Relaxed surfaces of LaAgSe2 (P21/c)

Miller indices refer to the conventional cell with roughly a = 7.2 Å, b = 7.8 Å, c = 7.2 Å, beta = 97.0°. A slab's termination, or an adsorbate's site, needn't be the most stable one. Unless it was free, the lattice is the bulk crystal's, which may come from another functional.

A (102) slab (16 Ag, 16 La and 32 Se atoms), relaxed in r2SCAN with the first 28 atoms held:
64
Lattice="7.7418 0 0 0 17.1187 0 0 0 26.7456" pbc="T T F"
La 4.241 7.459 11.207
La 7.372 16.019 11.207
Se 4.728 0.638 11.264
Se 6.885 9.197 11.264
Se 5.942 4.961 11.612
Se 5.67 13.52 11.612
Se 1.8 5.736 12.061
Se 2.071 14.295 12.061
Se 0.857 1.499 12.409
Se 3.014 10.059 12.409
La 3.501 3.237 12.466
La 0.37 11.796 12.466
Ag 1.223 8.186 12.78
Ag 2.647 16.746 12.78
Ag 5.094 0.373 13.966
Ag 6.518 8.932 13.966
La 7.372 5.322 14.279
Se 4.728 7.06 14.337
La 4.241 13.882 14.279
Se 6.885 15.619 14.337
Se 5.67 2.824 14.685
Se 5.942 11.383 14.685
Se 2.071 3.599 15.133
Se 1.8 12.158 15.133
La 0.37 1.1 15.539
Se 0.857 7.922 15.482
La 3.501 9.659 15.539
Se 3.014 16.481 15.482
Se 6.602 2.965 8.056
Se 5.011 11.525 8.056
Se 5.768 7.088 8.447
Se 5.845 15.647 8.447
La 4.282 0.999 8.489
La 7.33 9.558 8.489
Ag 4.67 4.793 8.743
Ag 6.943 13.352 8.743
Ag 0.768 1.442 8.809
Se 1.969 7.748 8.781
Ag 3.103 10.001 8.809
Se 1.902 16.307 8.781
Se 2.668 3.364 9.383
Se 1.203 11.924 9.383
La 0.326 5.384 9.454
La 3.545 13.944 9.454
Ag 6.665 2.45 10.746
Ag 4.948 11.009 10.746
Ag 2.794 6.11 16
Ag 1.077 14.669 16
La 4.197 3.175 17.292
La 7.416 11.734 17.292
Se 6.539 5.195 17.363
Se 5.074 13.754 17.363
Ag 4.639 7.118 17.937
Ag 6.974 15.677 17.937
Se 5.84 0.812 17.965
Ag 0.799 3.767 18.003
Se 5.773 9.371 17.965
Ag 3.072 12.326 18.003
Se 1.897 1.471 18.299
La 0.412 7.56 18.256
Se 1.974 10.031 18.299
La 3.459 16.12 18.256
Se 2.731 5.594 18.69
Se 1.14 14.153 18.69

A (11-1) slab (12 Ag, 12 La and 24 Se atoms), relaxed in r2SCAN with the first 16 atoms held:
48
Lattice="9.4654 0 0 -4.45 9.53 0 0 0 28.3969" pbc="T T F"
Se 5.048 3.331 12.335
Ag 6.296 5.796 12.469
Ag 5.112 0.764 12.84
Se -0.589 1.777 12.884
Se -1.909 9.489 13.334
Se 2.531 6.161 13.414
La 2.091 3.086 13.512
La 4.598 8.452 13.943
La -0.148 7.175 14.454
La 6.809 3.011 14.885
Se 1.919 9.466 14.983
Se 6.359 6.138 15.062
Se 0.024 4.32 15.513
Ag 3.788 5.333 15.556
Ag 2.604 0.301 15.928
Se 3.852 2.766 16.062
Se 0.225 6.219 7.386
Se 4.48 5.038 8.436
Ag 0.571 8.346 8.619
Ag 0.404 4.132 8.745
Se -1.934 9.495 8.682
Se 7.571 2.883 8.757
La -2.323 6.242 8.962
La 4.66 2.295 9.523
La -0.03 0.916 10.087
La 2.478 6.237 10.28
Se 1.961 3.183 10.527
Se 1.923 9.364 10.518
Se 5.078 7.603 11.026
Ag -0.985 8.675 11.009
Ag 7.616 3.555 11.302
Se -0.63 6.039 11.508
Se 0.064 0.058 16.889
Ag 1.284 2.542 17.095
Ag 5.435 6.952 17.388
Se -0.628 8.024 17.371
Se 6.939 2.914 17.87
Se 2.527 6.263 17.878
La 1.972 9.39 18.117
La -0.536 5.181 18.31
La 4.24 3.801 18.874
La -2.692 9.385 19.435
Se 1.329 3.214 19.64
Ag 8.496 1.965 19.651
Se 6.384 6.132 19.715
Ag 3.879 7.281 19.778
Se 4.42 1.058 19.961
Se 4.225 9.408 21.011

A (011) slab (8 Ag, 8 La and 16 Se atoms), relaxed in r2SCAN:
32
Lattice="7.1195 0 0 -1.2032 10.7017 0 0 0 25.1814" pbc="T T F"
Se 0.008 10.657 7.975
Se 4.406 1.87 8.232
Se 3.202 7.051 8.42
Ag -0.212 2.003 8.457
Ag 1.104 8.523 8.809
La 5.061 4.779 8.873
La 4.663 9.611 9.202
Se 0.893 4.134 9.329
Se -0.814 7.316 10.348
La 2.48 1.519 10.461
La 1.944 6.341 11.239
Se 2.462 9.442 11.315
Ag 6.628 3.471 11.462
Se 4.017 4.064 11.454
Se 6.762 0.683 11.591
Ag -0.008 9.361 12.201
Ag 5.924 6.941 12.98
Se 0.358 4.918 13.591
Se 3.103 1.536 13.727
Ag 0.492 2.13 13.719
Se 3.455 6.861 13.866
La 3.972 9.961 13.942
La 4.64 4.081 14.72
Se -0.39 8.986 14.833
Se 6.226 1.467 15.853
La 1.254 6.691 15.98
La 2.059 0.822 16.309
Ag 4.812 7.78 16.372
Ag 0.212 3.598 16.724
Se 2.714 9.252 16.762
Se 2.714 3.731 16.949
Se 5.909 5.645 17.207
